Relaxed structures from a DFT study of one K atom on free-standing monolayer 1T-ZrS2 with one S vacancy in the upper face

They can include metastable forms and reference structures, such as a clean host or a free molecule. Learned potentials proposed many of the starting structures, and made any amorphous part.

A slab (KS31Zr16, net moment 1 μB), relaxed in r2SCAN+rVV10:
48
Lattice="14.7135 0 0 -7.3568 12.7423 0 0 0 17" pbc="T T F"
S 3.842 2.171 5.875
S 10.874 2.171 5.867
S 7.357 8.266 5.906
S -0.001 1.996 5.985
S -1.884 5.288 5.974
S 1.889 5.297 5.992
S -3.71 8.445 6.038
S 3.701 8.444 6.037
S 0.009 8.461 6.017
S -5.58 11.666 6.046
S 1.834 11.651 6.047
S 5.574 11.662 6.043
S 7.359 2.116 6.082
S 5.561 5.263 6.067
S 9.156 5.267 6.086
S -1.832 11.655 6.059
Zr 2.112 1.172 7.162
Zr 12.598 1.161 7.152
Zr 7.344 10.257 7.197
Zr 0.003 4.228 7.278
Zr -1.857 7.418 7.427
Zr 5.592 1.022 7.532
Zr 9.117 1.014 7.531
Zr 3.741 4.28 7.509
Zr 10.979 4.276 7.502
Zr 1.864 7.412 7.454
Zr -3.68 10.574 7.472
Zr -0.003 10.567 7.46
Zr 3.68 10.567 7.477
Zr 7.351 4.215 7.596
Zr 5.48 7.321 7.555
Zr 9.221 7.331 7.561
S 3.573 0.01 8.847
S 11.135 0.012 8.844
S 1.787 3.065 8.815
S 12.913 3.064 8.797
S -0.01 6.27 8.877
S -1.862 9.511 8.925
S 1.852 9.518 8.921
S 5.595 9.572 8.875
S 9.112 9.572 8.858
S 5.489 3.137 8.986
S 9.222 3.141 8.988
S -3.646 6.317 9.006
S 3.625 6.319 9.017
S 7.355 6.336 9.026
S -0.005 12.686 9.012
K -0.009 4.191 11.133

A slab (KS31Zr16, net moment 1 μB), relaxed in r2SCAN+rVV10:
48
Lattice="14.7135 0 0 -7.3568 12.7423 0 0 0 17" pbc="T T F"
S 3.858 2.26 6.149
S 7.328 8.271 6.15
S -0.036 2.113 6.213
S 10.823 2.246 6.18
S -5.575 11.713 6.199
S 5.509 11.716 6.214
S -1.905 5.319 6.32
S 1.853 5.322 6.33
S -3.723 8.456 6.308
S -0.015 8.502 6.323
S 3.674 8.474 6.333
S -1.829 11.738 6.306
S 1.797 11.732 6.32
S 7.348 2.191 6.416
S 5.542 5.295 6.398
S 9.132 5.282 6.415
Zr 2.054 1.235 7.309
Zr 7.315 10.345 7.311
Zr 12.606 1.218 7.369
Zr -0.021 4.276 7.731
Zr -1.853 7.442 7.738
Zr -3.661 10.609 7.664
Zr -0.015 10.626 7.739
Zr 3.643 10.623 7.731
Zr 5.564 1.093 7.816
Zr 3.701 4.316 7.834
Zr 10.98 4.312 7.85
Zr 1.829 7.438 7.756
Zr 5.47 7.377 7.834
Zr 9.193 7.376 7.815
Zr 9.112 1.077 7.851
Zr 7.328 4.263 7.948
S 3.5 0.041 9.056
S 11.161 0.05 9.09
S 1.765 3.02 9.093
S 12.895 3.052 9.09
S 5.624 9.703 9.093
S 9.072 9.691 9.057
S -0.028 6.354 9.193
S -1.907 9.596 9.19
S 1.841 9.59 9.195
S 5.456 3.167 9.319
S 9.203 3.182 9.337
S -3.684 6.412 9.288
S 3.62 6.407 9.298
S 7.342 6.435 9.316
S -0.037 12.73 9.288
K -6.384 12.181 10.851

A slab (KS31Zr16, net moment 1 μB), relaxed in r2SCAN+rVV10:
48
Lattice="14.7135 0 0 -7.3568 12.7423 0 0 0 17" pbc="T T F"
K 7.363 10.672 5.847
S 3.83 2.199 8.013
S 10.882 2.2 8.009
S -1.86 5.316 8.134
S 1.859 5.317 8.137
S 7.356 8.381 8.103
S 0 8.492 8.145
S -0.001 2.036 8.158
S 7.357 2.14 8.21
S 5.549 5.312 8.195
S 9.163 5.311 8.202
S -3.71 8.493 8.199
S 3.706 8.492 8.199
S -1.85 11.681 8.194
S 1.848 11.679 8.19
S -5.619 11.671 8.268
S 5.613 11.67 8.268
Zr 2.106 1.246 9.341
Zr 12.604 1.241 9.334
Zr 0.001 4.263 9.559
Zr 3.716 4.328 9.646
Zr 10.998 4.325 9.646
Zr -1.83 7.425 9.589
Zr 1.829 7.425 9.593
Zr 7.35 10.272 9.576
Zr 0 10.608 9.597
Zr 5.588 1.064 9.674
Zr 9.121 1.061 9.677
Zr 7.353 4.25 9.709
Zr 5.458 7.349 9.714
Zr 9.249 7.351 9.711
Zr -3.649 10.598 9.667
Zr 3.647 10.597 9.67
S 3.588 0.059 10.989
S 11.122 0.061 10.989
S 1.822 3.109 10.974
S 12.885 3.109 10.965
S -0.003 6.339 11.03
S 5.497 3.188 11.108
S 9.213 3.189 11.111
S 7.356 6.372 11.133
S -1.835 9.55 11.079
S 1.828 9.55 11.076
S 5.527 9.58 11.112
S 9.182 9.577 11.101
S -0.004 12.734 11.14
S -3.638 6.375 11.151
S 3.626 6.377 11.153

A slab (KS31Zr16, net moment 1 μB), relaxed in r2SCAN+rVV10:
48
Lattice="14.7135 0 0 -7.3568 12.7423 0 0 0 17" pbc="T T F"
K 3.64 10.595 5.884
S 3.839 2.215 7.971
S 10.874 2.191 7.962
S 7.336 8.321 7.972
S -0.016 2.044 8.129
S -1.847 5.313 8.091
S 1.856 5.331 8.13
S 9.166 5.29 8.132
S -3.686 8.483 8.108
S 0.025 8.505 8.124
S -5.598 11.707 8.137
S -1.814 11.687 8.137
S 7.364 2.139 8.164
S 5.539 5.305 8.15
S 3.683 8.512 8.183
S 1.857 11.671 8.175
S 5.534 11.69 8.172
Zr 2.109 1.231 9.27
Zr 12.596 1.238 9.292
Zr 7.359 10.289 9.306
Zr -0.007 4.253 9.54
Zr -1.842 7.433 9.534
Zr -3.678 10.611 9.546
Zr 5.593 1.056 9.627
Zr 3.715 4.323 9.622
Zr 11.001 4.324 9.589
Zr 1.814 7.416 9.601
Zr 9.241 7.36 9.594
Zr -0.027 10.604 9.603
Zr 9.118 1.079 9.653
Zr 7.356 4.246 9.656
Zr 5.489 7.349 9.656
Zr 3.667 10.611 9.738
S 3.585 0.045 10.919
S 1.825 3.091 10.93
S 12.868 3.118 10.927
S 9.131 9.59 10.931
S 11.125 0.081 10.985
S -0.026 6.344 11.008
S -1.882 9.558 11.024
S 5.624 9.604 11.004
S 7.346 0 11.116
S 5.506 3.186 11.063
S 9.209 3.203 11.076
S -3.672 6.385 11.075
S 3.654 6.384 11.116
S 7.374 6.382 11.066
S 1.821 9.552 11.079

A slab (KS31Zr16, net moment 1 μB), relaxed in r2SCAN+rVV10:
48
Lattice="14.7135 0 0 -7.3568 12.7423 0 0 0 17" pbc="T T F"
K 0 -0.001 5.87
S 3.82 2.201 8.015
S 10.896 2.203 8.005
S 7.359 8.331 8.017
S -1.848 5.306 8.141
S 0.003 8.491 8.123
S 1.838 11.69 8.143
S 0.001 2.056 8.183
S 7.356 2.148 8.191
S 1.851 5.308 8.151
S 5.542 5.295 8.175
S 9.173 5.297 8.188
S -3.691 8.486 8.161
S 3.686 8.483 8.155
S -5.585 11.719 8.188
S -1.84 11.695 8.158
S 5.577 11.714 8.183
Zr 2.126 1.243 9.376
Zr 12.584 1.233 9.362
Zr 7.345 10.278 9.378
Zr 0.003 4.29 9.606
Zr -1.834 7.432 9.568
Zr 1.834 7.435 9.576
Zr -3.64 10.595 9.606
Zr 0.003 10.613 9.566
Zr 3.643 10.595 9.605
Zr 5.597 1.062 9.658
Zr 9.111 1.055 9.654
Zr 7.355 4.247 9.697
Zr 3.718 4.33 9.652
Zr 10.999 4.325 9.651
Zr 5.466 7.356 9.653
Zr 9.236 7.361 9.658
S 3.605 0.032 10.98
S 11.103 0.035 10.976
S 1.822 3.112 10.998
S 12.879 3.11 10.98
S -0.006 6.37 11.038
S -1.848 9.564 11.047
S 1.838 9.565 11.039
S 5.572 9.609 10.997
S 9.132 9.606 10.983
S 5.502 3.184 11.098
S 9.204 3.182 11.101
S -3.663 6.388 11.127
S 3.644 6.393 11.13
S 7.352 6.386 11.097
S -0.005 12.723 11.127

A slab (KS31Zr16, net moment 1 μB), relaxed in r2SCAN+rVV10:
48
Lattice="14.7135 0 0 -7.3568 12.7423 0 0 0 17" pbc="T T F"
K 12.507 1.276 5.89
S 3.872 2.216 7.597
S 7.374 8.279 7.597
S -3.681 8.461 7.729
S 0.014 8.486 7.703
S -5.577 11.714 7.664
S -1.813 11.698 7.728
S 0.012 2.146 7.816
S 5.623 5.248 7.839
S -1.839 5.298 7.776
S 1.898 5.287 7.775
S 3.726 8.454 7.774
S 1.848 11.685 7.776
S 5.503 11.657 7.812
S 7.413 2.119 7.895
S 9.229 5.262 7.896
S 11.284 1.979 8.606
Zr 2.055 1.236 8.807
Zr 7.313 10.344 8.806
Zr -3.69 10.623 9.093
Zr 0.048 4.201 9.208
Zr 3.756 4.285 9.246
Zr 5.524 7.347 9.246
Zr -1.787 7.448 9.177
Zr 1.854 7.426 9.158
Zr 0.013 10.568 9.176
Zr 3.741 10.602 9.207
Zr 5.588 1.022 9.258
Zr 9.264 7.392 9.261
Zr 9.11 0.9 9.385
Zr 7.458 4.187 9.405
Zr 11.134 4.403 9.384
S 3.551 0.028 10.497
S 9.108 9.652 10.497
S 1.909 3.056 10.562
S 0.042 6.429 10.61
S 1.809 9.491 10.61
S -1.887 9.584 10.583
S 5.665 9.562 10.561
S 5.508 3.132 10.721
S 3.701 6.358 10.688
S 7.398 6.406 10.721
S -3.632 6.528 10.778
S -0.114 12.623 10.779
S 9.235 3.161 10.936
S -1.626 3.629 11.031
S 3.4 12.334 11.03
Zr 11.368 1.93 11.11

A slab (KS31Zr16, net moment 1 μB), relaxed in r2SCAN+rVV10:
48
Lattice="14.7135 0 0 -7.3568 12.7423 0 0 0 17" pbc="T T F"
K -1.745 3.325 5.87
S 3.826 2.217 7.953
S 10.907 2.219 7.994
S 7.36 8.31 7.963
S 7.369 2.153 8.136
S 5.54 5.296 8.142
S -3.673 8.467 8.127
S -0.005 8.486 8.121
S 3.673 8.483 8.124
S -5.582 11.723 8.114
S -1.823 11.691 8.11
S 1.834 11.693 8.113
S -0.03 2.074 8.16
S -1.851 5.317 8.162
S 1.827 5.305 8.151
S 9.198 5.289 8.175
S 5.57 11.745 8.159
Zr 2.127 1.213 9.277
Zr 7.347 10.299 9.265
Zr 12.579 1.202 9.371
Zr -3.672 10.622 9.525
Zr 9.1 1.044 9.626
Zr 5.605 1.061 9.594
Zr 0.015 4.272 9.648
Zr 3.719 4.316 9.61
Zr 1.836 7.448 9.565
Zr 5.468 7.365 9.612
Zr 9.238 7.371 9.628
Zr -1.835 7.473 9.605
Zr 0.004 10.62 9.552
Zr 3.664 10.617 9.566
Zr 7.357 4.242 9.659
Zr 10.986 4.314 9.691
S 3.599 0.04 10.919
S 5.599 9.603 10.93
S 9.111 9.616 10.91
S 11.079 0.023 10.981
S 1.841 3.069 10.953
S 12.873 3.098 10.989
S 5.499 3.172 11.046
S -1.876 9.595 11.021
S 1.845 9.57 11.01
S 9.182 3.172 11.093
S -3.684 6.392 11.13
S -0.006 6.369 11.052
S 3.659 6.372 11.093
S 7.349 6.381 11.061
S -0.027 12.72 11.095

A slab (KS31Zr16, net moment 1 μB), relaxed in r2SCAN+rVV10:
48
Lattice="14.7135 0 0 -7.3568 12.7423 0 0 0 17" pbc="T T F"
S 10.841 2.249 6.131
S 7.367 8.264 6.138
S 0.015 2.102 6.201
S 3.871 2.238 6.17
S -5.537 11.71 6.202
S 5.551 11.702 6.186
S -1.872 5.309 6.308
S 1.889 5.317 6.318
S -3.695 8.461 6.313
S 0.013 8.496 6.312
S 3.698 8.455 6.293
S -1.808 11.726 6.313
S 1.82 11.721 6.282
S 7.355 2.185 6.394
S 5.572 5.275 6.378
S 9.165 5.29 6.406
Zr 12.639 1.214 7.293
Zr 7.362 10.337 7.301
Zr 2.091 1.217 7.366
Zr 0.012 4.268 7.715
Zr -1.832 7.438 7.726
Zr 1.849 7.426 7.743
Zr -3.657 10.616 7.701
Zr -0.004 10.619 7.726
Zr 3.649 10.599 7.662
Zr 5.588 1.073 7.831
Zr 9.132 1.081 7.797
Zr 3.73 4.312 7.832
Zr 11.006 4.301 7.825
Zr 5.502 7.362 7.799
Zr 9.224 7.38 7.824
Zr 7.358 4.255 7.93
S 11.192 0.036 9.05
S 3.536 0.034 9.074
S 1.797 3.042 9.091
S 12.924 3.016 9.061
S 5.625 9.681 9.066
S 9.077 9.689 9.059
S 0 6.344 9.184
S -1.864 9.578 9.187
S 1.881 9.588 9.167
S 5.491 3.169 9.31
S 9.236 3.158 9.309
S -3.658 6.387 9.279
S 3.65 6.401 9.281
S 7.356 6.422 9.305
S 0.01 12.717 9.272
K 6.327 12.152 10.868

A slab (KS31Zr16, net moment 1 μB), relaxed in r2SCAN+rVV10:
48
Lattice="14.7135 0 0 -7.3568 12.7423 0 0 0 17" pbc="T T F"
S 11.131 2.051 5.913
S -1.74 5.223 5.889
S 1.966 5.223 5.944
S 5.644 5.214 5.931
S 0.1 8.418 5.937
S 3.802 8.402 5.938
S 1.946 11.604 5.889
S 0.216 2.005 6.011
S 7.422 2.048 5.989
S 9.279 5.263 5.996
S 5.714 11.524 6.018
S 3.725 2.014 6.063
S -3.579 8.514 6.085
S 7.459 8.485 6.064
S -1.822 11.558 6.089
Zr 12.967 0.993 7.266
Zr 9.272 1.003 7.396
Zr 11.113 4.191 7.398
Zr 0.082 4.253 7.353
Zr 3.833 4.251 7.417
Zr -1.702 7.285 7.384
Zr 5.583 7.276 7.419
Zr 1.947 7.358 7.353
Zr 3.706 10.522 7.353
Zr 0.181 10.552 7.378
Zr 5.621 0.995 7.463
Zr 7.455 4.177 7.468
Zr 9.291 7.356 7.464
Zr 1.961 1.317 7.696
Zr -3.301 10.38 7.741
Zr 7.186 10.358 7.703
S -1.731 3.093 8.817
S 0.122 6.3 8.847
S 1.948 9.468 8.841
S -7.234 12.656 8.83
S 3.8 12.674 8.819
S 5.62 3.123 8.9
S 9.322 3.102 8.877
S -3.559 6.272 8.879
S 3.749 6.316 8.89
S 7.453 6.291 8.91
S -5.428 9.562 8.873
S -3.651 12.641 8.871
S 0.133 12.666 8.876
S 1.92 3.283 9.035
S -1.575 9.39 9.039
S 5.46 9.417 9.039
K 12.95 1.002 11.111

A slab (S31Zr16), relaxed in r2SCAN+rVV10:
47
Lattice="14.7135 0 0 -7.3568 12.7423 0 0 0 17" pbc="T T F"
S -1.749 5.225 6.928
S 5.635 5.226 6.928
S 1.943 11.621 6.929
S 7.438 2.035 7.026
S 11.159 2.036 7.025
S 1.944 5.218 6.966
S 9.299 5.259 7.026
S 0.091 8.427 6.965
S 3.796 8.426 6.966
S 0.192 1.995 7.111
S 3.695 1.995 7.112
S -3.578 8.521 7.111
S 7.463 8.521 7.112
S -1.825 11.557 7.112
S 5.711 11.556 7.111
Zr 0.06 4.235 8.413
Zr 3.825 4.235 8.413
Zr -1.703 7.289 8.411
Zr 5.588 7.289 8.413
Zr 1.944 7.357 8.355
Zr 0.18 10.549 8.411
Zr 3.706 10.549 8.413
Zr 5.621 0.988 8.479
Zr 9.299 0.992 8.473
Zr 12.977 0.987 8.474
Zr 7.464 4.17 8.472
Zr 11.134 4.17 8.473
Zr 9.298 7.356 8.478
Zr 1.942 1.304 8.783
Zr -3.298 10.383 8.782
Zr 7.185 10.384 8.784
S -1.733 3.124 9.895
S 5.619 3.126 9.896
S 9.299 3.11 9.92
S -3.56 6.289 9.895
S 0.129 6.31 9.862
S 3.756 6.311 9.863
S 7.446 6.289 9.896
S -5.414 9.543 9.906
S 1.943 9.452 9.863
S -7.202 12.637 9.907
S -3.629 12.636 9.906
S 0.116 12.657 9.895
S 3.771 12.657 9.894
S 1.944 3.302 10.072
S -1.569 9.385 10.072
S 5.455 9.384 10.072
